Relaxed structures from a DFT study of these cases:
- an O vacancy with added 2 H near the interface of amorphous HfO2 on amorphous InGaZnO4
- an O vacancy near the interface of amorphous HfO2 on amorphous InGaZnO4

They can include metastable forms and reference structures, such as a clean host or a free molecule. Learned potentials proposed many of the starting structures, and made any amorphous part.

A periodic cell (Ga20H2Hf40In20O159Zn20), relaxed in r2SCAN:
261
Lattice="11 0 0 0 11 0 0 0 26.3517" pbc="T T T"
O 7.831 0.994 0.065
O 5.974 8.379 0.079
In 1.663 9.299 0.209
O 4.274 5.716 0.427
O 5.14 0.078 0.454
Ga 0.865 4.294 0.746
O 3.378 8.273 0.678
O 10.32 5.524 0.831
In 9.473 2.124 0.91
Zn 5.224 2.01 1.015
O 0.175 7.929 1.101
O 7.564 9.732 1.528
Zn 6.955 7.499 1.564
O 7.146 5.407 1.698
In 4.816 9.56 1.816
In 9.666 9.574 1.842
O 0.736 10.274 1.843
In 1.871 1.028 1.935
O 0.767 2.837 2.035
O 1.8 5.364 1.997
Zn 7.242 0.563 2.088
O 3.65 2.148 2.213
Ga 8.967 5.483 2.227
In 3.596 6.6 2.219
O 8.773 7.439 2.266
O 6.61 2.408 2.381
Ga 0.625 6.775 2.477
O 9.254 0.775 2.599
O 9.199 3.628 2.662
O 5.328 7.738 2.772
O 3.189 10.443 2.846
Zn 2.933 3.758 2.932
Zn 6.153 4.209 2.915
O 1.954 7.821 3.146
O 5.819 10.853 3.408
O 4.474 4.906 3.487
O 10.421 5.915 3.614
Ga 1.603 9.614 3.582
Zn 4.215 0.933 3.737
In 0.085 3.847 3.816
Zn 8.086 2.47 3.882
O 10.3 9.299 3.919
O 1.196 0.608 4.098
O 7.627 6.011 4.503
In 9.075 7.62 4.476
In 10.161 0.371 4.603
O 1.98 4.009 4.605
In 5.751 7.223 4.758
Ga 6.797 10.408 4.876
O 3.637 6.867 4.994
O 7.262 8.681 4.975
O 6.713 3.33 5.05
O 8.121 0.746 5.183
O 10.185 2.59 5.183
O 3.708 1.742 5.403
O 2.046 9.453 5.444
In 3.614 4.86 5.578
Ga 7.234 4.872 5.897
In 1.989 0.645 6.103
Zn 5.384 2.198 6.099
Ga 2.996 8.063 6.192
O 5.94 0.139 6.352
O 5.645 5.705 6.371
O 9.938 7.538 6.393
O 10.955 10.774 6.539
O 4.755 8.538 6.727
Zn 0.355 8.848 6.705
Ga 10.639 3.043 6.916
Ga 7.726 1.039 7.07
O 0.148 4.77 7.171
O 8.346 4.988 7.372
Ga 9.86 6.082 7.451
O 1.79 7.55 7.471
Ga 4.855 10.191 7.522
O 3.238 4.559 7.591
O 0.97 1.928 7.653
O 6.462 2.305 7.711
O 3.099 10.773 7.732
O 9.172 2.253 7.786
Zn 5.68 7.113 7.761
O 8.459 10.609 7.935
Zn 1.684 5.687 8.125
In 10.312 0.463 8.5
O 7.26 7.5 8.804
In 7.785 3.592 8.929
O 0.508 9.632 9.031
O 10.639 6.515 9.132
O 5.701 10.468 9.101
Zn 1.976 2.379 9.199
Ga 4.217 4.594 9.22
O 4.544 6.547 9.233
Ga 2.334 10.084 9.28
Zn 5.561 1.476 9.44
O 3.901 2.69 9.536
In 7.614 9.415 9.525
O 6.057 4.555 9.868
O 3.627 8.974 9.927
Ga 0.094 8.144 10.025
O 2.472 5.454 10.092
O 7.203 2.128 10.322
O 2.147 0.535 10.387
O 10.053 1.11 10.515
In 6.359 6.6 10.527
Ga 3.25 7.199 10.524
O 9.017 4.27 10.553
Ga 9.789 5.914 10.751
O 1.107 2.942 10.867
O 9.5 7.804 10.97
O 1.538 7.915 11.144
Ga 4.889 9.882 11.058
In 8.141 0.471 11.296
O 5.202 0.691 11.347
O 6.325 8.651 11.303
Zn 0.59 0.5 11.545
In 3.496 1.8 11.55
Ga 1.764 4.487 11.581
Zn 6.824 3.201 11.845
H 7.74 6.104 11.759
O 0.088 5.351 11.919
O 4.566 6.696 11.908
O 3.554 3.866 12.02
In 10.056 3.073 12.068
O 0.111 9.843 12.581
O 4.075 9.39 12.675
In 9.041 8.676 12.846
O 8.157 2.074 12.85
Ga 4.468 5.154 12.855
Ga 1.194 8.319 13.012
O 0.089 1.599 13.191
O 6.18 4.421 13.154
Zn 5.535 8.198 13.183
O 8.105 10.468 13.243
O 2.914 1.03 13.383
O 1.423 3.996 13.501
Zn 7.846 5.574 13.534
O 2.105 6.69 13.493
O 10.578 7.496 13.633
O 7.451 7.542 13.825
O 9.489 4.531 13.877
Hf 0.29 5.638 14.121
Zn 10.67 10.894 14.122
Zn 3.44 10.312 14.19
Hf 1.711 2.254 14.392
Hf 7.742 0.964 14.688
O 4.254 5.456 14.676
H 7.518 7.736 14.794
O 1.955 8.906 14.75
O 5.926 2.281 15.096
O 4.84 8.136 15.081
Hf 3.062 7.102 15.252
Hf 5.65 4.212 15.398
O 9.334 10.986 15.505
O 0.997 0.353 15.596
O 7.328 5.223 15.565
O 8.772 2.404 15.765
O 3.21 2.712 15.813
O 1.711 5.587 15.848
O 6.391 10.934 15.805
O 0.484 2.86 15.87
O 10.235 5.989 15.894
O 3.878 10.579 16.081
Hf 9.121 4.352 16.182
Hf 4.758 1.309 16.523
O 7.532 8.4 16.514
Hf 5.693 9.17 16.608
Hf 10.358 1.336 16.738
Hf 1.269 9.659 16.725
O 10.797 8.238 17.046
O 2.413 7.83 17.109
Hf 1.882 3.384 17.412
O 5.435 4.287 17.357
Hf 0.601 6.379 17.406
O 10.812 4.214 17.655
O 5.085 7.426 17.751
O 10.513 10.582 17.84
Hf 8.974 8.902 17.859
O 8.225 4.646 17.954
O 5.932 1.489 18.117
Hf 6.572 6.063 18.145
O 1.069 1.817 18.326
O 3.506 2.293 18.292
O 2.324 10.238 18.265
O 9.331 1.952 18.368
O 2.072 5.159 18.545
O 5.124 9.864 18.548
O 7.946 10.454 18.57
O 8.033 7.325 18.894
Hf 3.509 8.492 18.991
Hf 5.269 3.224 19.237
O 10.554 6.117 19.195
Hf 9.692 3.811 19.331
Hf 2.561 0.838 19.602
O 1.608 7.79 19.645
Hf 9.575 0.404 19.675
O 5.712 5.381 19.698
Hf 6.255 0.121 19.758
O 9.904 8.905 19.871
O 6.945 2.808 20.218
O 4.632 1.294 20.387
Hf 1.277 5.757 20.359
O 0.488 0.175 20.537
O 0.402 3.979 20.637
O 8.658 4.979 20.609
Hf 9.203 6.964 20.58
O 4.184 7.585 20.638
O 2.973 9.941 20.569
O 9.669 2.198 20.799
O 4.118 3.827 20.8
O 8.012 0.16 20.952
Hf 0.743 9.133 20.995
O 2.263 1.965 21.301
O 5.937 9.82 21.438
Hf 4.532 5.725 21.61
O 0.027 7.019 21.662
Hf 0.377 2.188 21.856
Hf 7.586 3.71 21.904
O 7.915 7.742 21.889
O 2.417 5.924 21.981
O 6.355 5.267 22.245
Hf 4.118 2.328 22.32
Hf 4.103 9.212 22.261
Hf 7.85 9.73 22.412
O 1.992 8.673 22.547
O 10.03 9.559 22.486
O 4.019 0.205 22.819
O 6.14 2.501 22.909
O 8.605 5.285 23.141
O 4.969 7.382 23.112
O 4.037 4.278 23.222
O 8.73 2.715 23.336
O 0.6 0.761 23.425
Hf 1.397 6.962 23.449
O 0.413 3.337 23.517
Hf 7.135 6.683 23.59
O 8.463 0.023 24.019
O 7.17 8.735 24.092
O 3.23 2.072 24.273
Hf 10.357 10.377 24.35
Hf 9.714 4.229 24.398
O 6.083 0.266 24.541
O 10.908 6.005 24.513
O 3.844 9.26 24.509
Hf 7.252 1.955 24.604
O 2.809 6.368 24.698
Hf 4.091 0.22 24.87
O 5.772 5.774 24.882
O 0.541 8.587 24.852
Hf 1.202 1.979 25.013
Hf 3.988 4.309 25.196
Hf 4.463 7.398 25.329
O 8.281 6.502 25.409
O 5.521 3.006 25.719
O 8.225 3.542 25.695
Hf 7.23 9.978 25.782
O 10.759 0.72 25.884
Hf 10.052 7.227 25.884
O 9.263 9.238 25.912
O 10.76 3.225 25.977
O 2.237 3.646 26.012
O 2.347 0.38 26.116
Zn 6.926 4.913 26.204

A periodic cell (Ga20H2Hf40In20O159Zn20), relaxed in r2SCAN:
261
Lattice="11 0 0 0 11 0 0 0 26.3517" pbc="T T T"
O 7.837 1.004 0.066
O 6.013 8.369 0.098
In 1.695 9.284 0.23
O 4.34 5.681 0.431
O 5.126 0.083 0.459
Ga 0.853 4.311 0.715
O 3.412 8.248 0.663
In 9.498 2.146 0.886
O 10.332 5.543 0.856
Zn 5.199 2.01 1.018
O 0.2 7.921 1.117
O 7.571 9.756 1.536
Zn 6.948 7.5 1.604
O 7.147 5.423 1.699
In 4.814 9.57 1.821
In 9.668 9.582 1.843
O 0.732 10.274 1.839
In 1.851 1.037 1.905
O 0.714 2.834 1.985
O 1.81 5.359 1.981
Zn 7.246 0.595 2.072
O 3.62 2.162 2.201
Ga 8.969 5.497 2.222
In 3.605 6.599 2.187
O 8.773 7.453 2.265
O 6.584 2.433 2.376
Ga 0.637 6.768 2.496
O 9.254 0.802 2.589
O 9.182 3.644 2.657
O 5.317 7.752 2.778
O 3.176 10.451 2.836
Zn 2.932 3.776 2.925
Zn 6.15 4.234 2.936
O 1.967 7.83 3.142
O 5.806 10.881 3.388
O 4.462 4.929 3.492
O 10.416 5.922 3.621
Ga 1.594 9.625 3.582
Zn 4.19 0.946 3.728
In 0.071 3.845 3.788
Zn 8.073 2.486 3.869
O 10.297 9.319 3.916
O 1.19 0.643 4.079
O 7.594 6.047 4.499
In 9.061 7.643 4.47
In 10.153 0.4 4.583
O 1.959 4.027 4.589
In 5.722 7.257 4.764
Ga 6.791 10.439 4.853
O 6.705 3.358 5.044
O 3.616 6.891 5.017
O 7.245 8.71 4.96
O 8.113 0.778 5.164
O 10.18 2.623 5.187
O 3.694 1.787 5.384
O 2.023 9.487 5.445
In 3.585 4.882 5.57
Ga 7.208 4.907 5.889
In 1.962 0.71 6.094
Zn 5.379 2.229 6.072
Ga 2.968 8.098 6.198
O 5.928 0.19 6.316
O 5.607 5.717 6.37
O 9.926 7.577 6.375
O 10.945 10.823 6.518
O 4.723 8.609 6.704
Zn 0.336 8.892 6.701
Ga 10.614 3.09 6.92
Ga 7.708 1.063 7.055
O 0.095 4.819 7.243
O 8.318 5.024 7.357
Ga 9.806 6.152 7.472
O 1.756 7.575 7.469
Ga 4.83 10.265 7.495
O 3.176 4.565 7.586
O 0.958 1.992 7.662
O 6.43 2.326 7.72
Zn 5.654 7.174 7.714
O 3.081 10.861 7.722
O 9.135 2.285 7.769
O 8.449 10.624 7.899
Zn 1.648 5.729 8.11
In 10.301 0.494 8.471
O 7.236 7.558 8.725
In 7.734 3.635 8.902
O 0.536 9.709 9.011
O 5.668 10.576 9.062
Zn 1.914 2.525 9.246
Ga 4.194 4.693 9.161
O 10.488 6.648 9.154
O 4.431 6.652 9.15
Ga 2.327 10.221 9.29
Zn 5.564 1.544 9.449
In 7.577 9.467 9.491
O 3.868 2.832 9.662
O 6.033 4.696 9.719
Ga 0.048 8.257 10.043
O 3.581 9.096 9.98
H 10.252 3.815 10.067
O 2.453 5.5 10.143
O 9.345 4.176 10.291
O 2.131 0.712 10.384
O 7.169 2.27 10.391
O 10.054 1.064 10.472
In 6.271 6.696 10.453
Ga 3.195 7.282 10.499
O 0.761 3.259 10.67
Ga 9.526 6.122 10.737
O 9.426 8.117 10.932
O 1.511 7.979 11.12
O 6.278 8.692 11.131
Ga 4.887 9.923 11.097
H 7.956 5.97 11.201
In 8.14 0.511 11.263
O 5.251 0.731 11.363
Zn 0.559 0.536 11.53
Ga 1.468 4.711 11.536
In 3.551 1.813 11.571
O 4.502 6.649 11.83
O 10.878 5.726 11.901
Zn 6.779 3.087 12.036
In 10.053 3.135 12.427
O 3.185 3.748 12.448
O 0.188 9.919 12.563
Ga 4.327 5.145 12.818
O 4.168 9.418 12.75
O 8.248 2.061 12.881
In 8.876 8.695 12.903
Ga 1.15 8.367 12.996
O 6.027 4.382 13.14
O 0.325 1.629 13.212
O 7.949 10.489 13.239
O 0.919 4.101 13.35
O 7.298 7.411 13.322
Zn 5.56 8.198 13.264
O 2.99 1.073 13.442
O 1.99 6.698 13.445
Zn 7.602 5.648 13.783
O 10.491 7.715 13.765
O 9.289 4.632 13.866
Hf 0.081 5.829 14.124
Hf 1.98 2.598 14.194
Zn 10.945 10.912 14.167
Zn 3.404 10.309 14.259
O 4.159 5.484 14.633
Hf 7.824 0.876 14.744
O 1.95 8.89 14.755
O 6.08 2.23 15.132
Hf 2.985 7.115 15.239
O 4.798 8.085 15.161
Hf 5.391 4.1 15.438
O 9.462 10.972 15.44
O 8.984 2.389 15.698
O 3.507 2.898 15.716
O 7.114 5.159 15.662
O 1.568 5.592 15.731
O 1.04 0.165 15.76
O 0.864 2.666 15.817
O 10.067 5.973 15.919
O 6.542 10.821 15.922
O 3.997 10.547 16.097
Hf 8.954 4.332 16.17
Hf 4.907 1.22 16.535
Hf 10.501 1.3 16.723
Hf 5.704 9.069 16.689
Hf 1.152 9.518 16.849
O 7.414 8.051 16.892
O 2.321 7.709 17.118
O 10.689 8.086 17.191
Hf 1.992 3.288 17.403
O 5.351 4.249 17.397
Hf 0.524 6.233 17.393
O 10.787 4.087 17.481
O 4.975 7.369 17.838
O 10.503 10.508 17.888
O 8.185 4.56 17.97
O 6.017 1.442 18.137
Hf 6.608 6.075 18.112
Hf 8.934 8.674 18.131
O 3.562 2.155 18.196
O 9.364 1.874 18.337
O 2.322 10.141 18.286
O 1.096 1.809 18.382
O 2.05 5.06 18.488
O 5.133 9.839 18.591
O 7.955 10.329 18.669
Hf 3.519 8.426 19.013
Hf 5.259 3.173 19.22
O 8.034 7.109 19.159
Hf 9.793 3.72 19.268
O 10.55 5.946 19.251
Hf 2.59 0.737 19.626
Hf 9.595 0.357 19.654
O 5.756 5.296 19.706
O 1.631 7.702 19.69
Hf 6.296 0.129 19.812
O 9.926 8.716 19.993
O 6.859 2.548 20.252
O 4.572 1.225 20.367
Hf 1.345 5.687 20.351
O 0.481 0.082 20.548
O 8.619 4.735 20.509
O 0.456 3.904 20.621
O 2.984 9.881 20.599
O 4.228 7.546 20.669
O 9.674 2.156 20.786
O 4.106 3.777 20.776
Hf 9.213 6.654 20.851
O 8.069 0.128 20.998
Hf 0.725 9.05 21.033
O 2.257 1.895 21.306
O 5.962 9.827 21.487
Hf 4.627 5.671 21.59
O 0.114 6.887 21.721
Hf 7.578 3.552 21.816
Hf 0.378 2.163 21.855
O 7.895 7.744 21.881
O 2.502 5.856 21.966
Hf 4.107 2.279 22.312
O 6.456 5.166 22.279
Hf 4.136 9.166 22.264
Hf 7.879 9.703 22.43
O 2.026 8.61 22.575
O 10.062 9.485 22.554
O 4.007 0.175 22.828
O 6.13 2.402 22.899
O 8.871 5.472 22.855
O 5.042 7.335 23.102
O 4.107 4.237 23.203
O 8.692 2.799 23.341
O 0.598 0.747 23.434
Hf 1.489 6.884 23.437
O 0.383 3.341 23.489
Hf 7.214 6.65 23.567
O 8.488 0.017 24.035
O 7.227 8.682 24.133
O 3.228 2.068 24.273
Hf 9.657 4.36 24.383
Hf 10.382 10.363 24.374
O 3.903 9.222 24.501
O 6.09 0.243 24.559
Hf 7.249 1.953 24.61
O 0.048 5.974 24.587
O 2.915 6.288 24.689
Hf 4.088 0.197 24.864
O 5.853 5.777 24.889
O 0.577 8.577 24.881
Hf 1.173 2.013 24.987
Hf 3.972 4.308 25.17
O 8.462 6.294 25.247
Hf 4.546 7.377 25.315
O 5.534 3.018 25.728
O 8.21 3.556 25.677
Hf 7.247 9.974 25.791
O 10.755 0.759 25.896
O 10.735 3.288 25.917
Hf 10.123 7.229 25.878
O 9.276 9.206 25.927
O 2.235 3.644 26.003
O 2.342 0.357 26.1
Zn 6.82 4.796 26.264

A periodic cell (Ga20H2Hf40In20O159Zn20, charge +1, net moment 1 μB), relaxed in r2SCAN:
261
Lattice="11 0 0 0 11 0 0 0 26.3517" pbc="T T T"
O 7.848 1.036 0.05
O 6.037 8.394 0.097
In 1.706 9.308 0.239
O 4.356 5.706 0.433
O 5.151 0.085 0.453
Ga 0.846 4.334 0.719
O 3.425 8.266 0.666
In 9.498 2.172 0.895
O 10.344 5.583 0.879
Zn 5.215 2.02 1.006
O 0.209 7.95 1.114
O 7.602 9.779 1.527
Zn 6.971 7.528 1.609
O 7.163 5.446 1.706
In 4.819 9.576 1.823
O 0.727 10.295 1.842
In 1.859 1.045 1.917
In 9.679 9.582 1.863
O 0.723 2.843 1.98
O 1.825 5.368 1.979
Zn 7.254 0.599 2.073
O 3.638 2.157 2.194
In 3.624 6.604 2.213
O 6.616 2.431 2.341
Ga 8.977 5.52 2.252
O 8.789 7.475 2.29
Ga 0.646 6.774 2.482
O 9.251 0.842 2.626
O 9.204 3.665 2.656
O 5.342 7.76 2.78
O 3.181 10.45 2.834
Zn 2.936 3.779 2.898
Zn 6.18 4.214 2.915
O 1.977 7.834 3.134
O 5.826 10.873 3.395
O 4.49 4.896 3.459
O 10.445 5.938 3.639
Ga 1.593 9.621 3.586
Zn 4.206 0.942 3.72
In 0.088 3.85 3.794
Zn 8.122 2.457 3.854
O 10.333 9.309 3.929
O 1.212 0.628 4.093
O 7.662 6.013 4.513
In 9.117 7.627 4.516
In 10.181 0.394 4.602
O 1.981 4.008 4.582
In 5.774 7.213 4.75
Ga 6.82 10.403 4.844
O 6.743 3.307 5.013
O 3.656 6.832 4.962
O 7.284 8.677 4.968
O 8.15 0.718 5.205
O 10.19 2.634 5.198
O 3.724 1.75 5.393
O 2.04 9.445 5.449
In 3.644 4.815 5.546
Ga 7.259 4.841 5.874
In 2.006 0.647 6.097
Zn 5.414 2.183 6.068
Ga 2.983 8.025 6.14
O 5.97 0.116 6.334
O 5.643 5.639 6.322
O 9.93 7.544 6.463
O 10.954 10.79 6.517
O 4.747 8.509 6.688
Zn 0.374 8.849 6.759
Ga 10.636 3.061 6.937
Ga 7.739 1.001 7.076
O 0.091 4.781 7.361
O 8.333 4.941 7.379
O 1.813 7.473 7.437
Ga 9.789 6.109 7.549
Ga 4.876 10.164 7.476
O 0.989 1.941 7.64
O 3.267 4.489 7.567
O 6.467 2.276 7.692
Zn 5.603 7.037 7.692
O 3.14 10.768 7.716
O 9.185 2.208 7.784
O 8.475 10.598 8.017
Zn 1.741 5.628 8.055
In 10.372 0.438 8.487
O 7.218 7.381 8.693
In 7.786 3.526 8.902
O 0.584 9.573 8.862
O 5.729 10.419 9.063
Zn 2.028 2.315 9.173
Ga 4.197 4.556 9.232
O 4.477 6.489 9.18
Ga 2.373 10.03 9.245
O 10.344 6.611 9.299
Zn 5.505 1.414 9.418
In 7.61 9.293 9.375
O 3.935 2.687 9.543
O 6.098 4.583 9.984
Ga 10.965 8.268 10.025
O 3.629 8.922 9.985
O 2.429 5.394 10.1
O 2.139 0.459 10.346
O 7.103 2.112 10.299
O 10.004 0.97 10.486
In 6.259 6.654 10.452
Ga 3.162 7.151 10.504
O 8.968 4.041 10.62
O 9.34 8.834 10.659
Ga 9.661 5.731 10.794
O 1.322 2.774 10.954
O 1.432 7.892 11.094
O 6.45 8.685 11.141
Ga 4.918 9.838 11.069
In 8.092 0.601 11.321
O 5.111 0.654 11.303
H 8.362 6.457 11.424
Zn 0.582 0.545 11.53
In 3.426 1.797 11.562
Ga 1.768 4.416 11.614
Zn 6.848 3.398 11.731
O 4.547 6.725 11.848
O 0.033 5.206 11.903
O 3.579 3.878 12.099
In 9.949 3.135 12.324
O 0.195 9.882 12.606
In 8.929 8.686 12.71
Ga 4.517 5.205 12.844
O 4.294 9.37 12.768
O 8.05 2.166 12.876
Ga 1.144 8.312 12.972
O 6.283 4.603 13.131
O 8.047 10.533 13.15
O 10.993 1.583 13.219
Zn 5.697 8.234 13.33
O 2.836 0.985 13.4
O 10.494 7.448 13.421
O 1.357 3.973 13.549
O 2.071 6.699 13.469
O 7.458 7.578 13.676
Zn 7.877 5.741 13.773
O 9.455 4.563 13.944
Hf 0.289 5.67 14.123
Zn 10.613 10.831 14.113
Zn 3.422 10.281 14.179
Hf 1.632 2.202 14.418
Hf 7.659 0.989 14.659
O 4.265 5.467 14.676
O 1.937 8.886 14.754
O 5.849 2.304 15.076
O 4.826 8.125 15.195
Hf 3.05 7.105 15.252
Hf 5.691 4.255 15.402
O 9.252 10.97 15.445
O 0.938 0.334 15.618
O 7.355 5.264 15.682
H 7.774 8.039 15.652
O 8.68 2.395 15.759
O 3.091 2.655 15.829
O 1.698 5.618 15.844
O 6.359 10.91 15.782
O 0.353 2.836 15.888
O 10.238 6.027 15.89
O 3.856 10.55 16.102
Hf 9.191 4.317 16.204
Hf 4.688 1.326 16.505
O 7.572 8.337 16.561
Hf 10.261 1.26 16.692
Hf 5.623 9.222 16.677
Hf 1.279 9.644 16.747
O 2.446 7.831 17.127
O 10.804 8.229 17.121
O 5.398 4.269 17.345
Hf 1.836 3.364 17.426
Hf 0.614 6.371 17.448
O 10.865 4.296 17.636
O 5.182 7.442 17.837
O 8.276 4.597 17.95
O 10.487 10.571 17.87
O 5.881 1.478 18.066
Hf 9.058 8.815 18.119
Hf 6.64 6.03 18.192
O 9.34 1.977 18.346
O 3.474 2.29 18.281
O 2.299 10.248 18.285
O 1.026 1.861 18.412
O 2.094 5.148 18.553
O 5.09 9.905 18.576
O 7.947 10.399 18.613
O 8.066 7.232 19.015
Hf 3.532 8.488 19.035
Hf 5.191 3.192 19.205
Hf 9.782 3.814 19.314
O 10.555 6.095 19.291
Hf 2.536 0.824 19.64
Hf 9.605 0.446 19.678
O 5.775 5.271 19.729
O 1.624 7.77 19.661
Hf 6.281 0.221 19.796
O 9.942 8.843 19.962
O 6.826 2.513 20.197
O 4.539 1.264 20.367
Hf 1.351 5.764 20.385
O 8.558 4.828 20.503
O 0.473 0.16 20.562
O 4.226 7.56 20.65
O 2.962 9.915 20.59
O 0.423 4.003 20.669
O 9.643 2.237 20.802
O 4.112 3.815 20.81
Hf 9.224 6.734 20.851
O 8.069 0.178 20.968
Hf 0.753 9.116 21.044
O 2.233 1.973 21.332
O 5.95 9.901 21.454
Hf 4.615 5.699 21.645
O 0.115 7.004 21.73
Hf 7.536 3.547 21.77
O 7.855 7.81 21.821
Hf 0.359 2.238 21.886
O 2.498 5.92 22.001
Hf 4.088 2.316 22.33
O 6.468 5.186 22.29
Hf 4.139 9.214 22.27
Hf 7.869 9.758 22.414
O 10.053 9.539 22.538
O 2.041 8.675 22.583
O 3.993 0.207 22.83
O 8.92 5.601 22.839
O 6.121 2.424 22.869
O 5.046 7.372 23.089
O 4.105 4.279 23.228
O 8.666 2.882 23.31
O 0.58 0.803 23.434
O 0.378 3.398 23.51
Hf 7.229 6.695 23.549
Hf 1.487 6.957 23.477
O 8.489 0.071 24.017
O 7.238 8.725 24.11
O 3.218 2.094 24.278
Hf 9.646 4.42 24.375
Hf 10.373 10.403 24.373
O 6.091 0.285 24.549
O 3.925 9.254 24.498
Hf 7.243 2.001 24.609
O 0.056 6.013 24.603
O 2.917 6.34 24.705
Hf 4.09 0.229 24.872
O 5.87 5.828 24.881
O 0.585 8.61 24.877
Hf 1.168 2.046 25.002
Hf 3.974 4.342 25.199
O 8.466 6.309 25.248
Hf 4.56 7.411 25.324
O 5.531 3.033 25.711
O 8.204 3.595 25.661
Hf 7.249 10.013 25.785
O 10.756 0.789 25.899
O 10.719 3.329 25.917
Hf 10.122 7.263 25.886
O 9.277 9.233 25.905
O 2.232 3.673 26.008
O 2.347 0.379 26.105
Zn 6.85 4.867 26.256
